Relaxed structures: SrAt2

Superlattices of SrAt2 and BaAt2 were built with (0001) interfaces. Each has n planes of Sr and then n of Ba, and n was varied. Each stands free: its atoms and lattice relaxed, so the two kinds of layer share one in-plane lattice. The two pure crystals are given unstrained, in the same structure.

BaSrAt4 (P-3m1), 1 + 1 superlattice, relaxed in rev-vdW-DF2 (VASP):
{"group": "P-3m1", "cell": {"a": 4.951, "c": 14.425}, "sites": [["At", "2d", "1/3", "2/3", 0.1412], ["At", "2d", "1/3", "2/3", 0.6283], ["Ba", "1a", 0, 0, 0], ["Sr", "1b", 0, 0, 0.5]]}

BaSrAt4 (P-3m1), 1 + 1 superlattice, relaxed in r2SCAN+D3(BJ) (VASP):
{"group": "P-3m1", "cell": {"a": 4.977, "c": 14.501}, "sites": [["At", "2d", "1/3", "2/3", 0.1401], ["At", "2d", "1/3", "2/3", 0.6268], ["Ba", "1a", 0, 0, 0], ["Sr", "1b", 0, 0, 0.5]]}

BaSrAt4 (P-3m1), 2 + 2 superlattice, relaxed in HSE06+D3 (VASP):
{"group": "P-3m1", "cell": {"a": 5.002, "c": 29.32}, "sites": [["At", "2d", "1/3", "2/3", 0.1963], ["At", "2d", "1/3", "2/3", 0.44], ["At", "2d", "1/3", "2/3", 0.6836], ["At", "2d", "1/3", "2/3", 0.9398], ["Ba", "2c", 0, 0, 0.1283], ["Sr", "2c", 0, 0, 0.3782]]}

BaSrAt4 (P-3m1), 2 + 2 superlattice, relaxed in rev-vdW-DF2 (VASP):
{"group": "P-3m1", "cell": {"a": 4.951, "c": 28.847}, "sites": [["At", "2d", "1/3", "2/3", 0.1988], ["At", "2d", "1/3", "2/3", 0.4423], ["At", "2d", "1/3", "2/3", 0.686], ["At", "2d", "1/3", "2/3", 0.9425], ["Ba", "2c", 0, 0, 0.1282], ["Sr", "2c", 0, 0, 0.3782]]}

BaSrAt4 (P-3m1), 2 + 2 superlattice, relaxed in r2SCAN+D3(BJ) (VASP):
{"group": "P-3m1", "cell": {"a": 4.976, "c": 29.0}, "sites": [["At", "2d", "1/3", "2/3", 0.1983], ["At", "2d", "1/3", "2/3", 0.4417], ["At", "2d", "1/3", "2/3", 0.6851], ["At", "2d", "1/3", "2/3", 0.9417], ["Ba", "2c", 0, 0, 0.1283], ["Sr", "2c", 0, 0, 0.3783]]}
